Relaxed crystal structures

HgAu2S2 (I-42d), relaxed in r2SCAN+rVV10:
{"group": "I-42d", "cell": {"a": 10.163, "c": 10.096}, "sites": [["Hg", "8d", 0.7736, 0.25, 0.125], ["Au", "8d", 0.4775, 0.25, 0.125], ["Au", "8c", 0, 0, 0.1485], ["S", "16e", 0.7735, 0.0174, 0.1476]]}

HgAu2S2 (Cmce), relaxed in r2SCAN+rVV10:
{"group": "Cmce", "cell": {"a": 6.894, "b": 7.169, "c": 9.657}, "sites": [["Hg", "4a", 0, 0, 0], ["Au", "8e", 0.25, 0.2957, 0.25], ["S", "8f", 0, 0.3068, 0.0924]]}
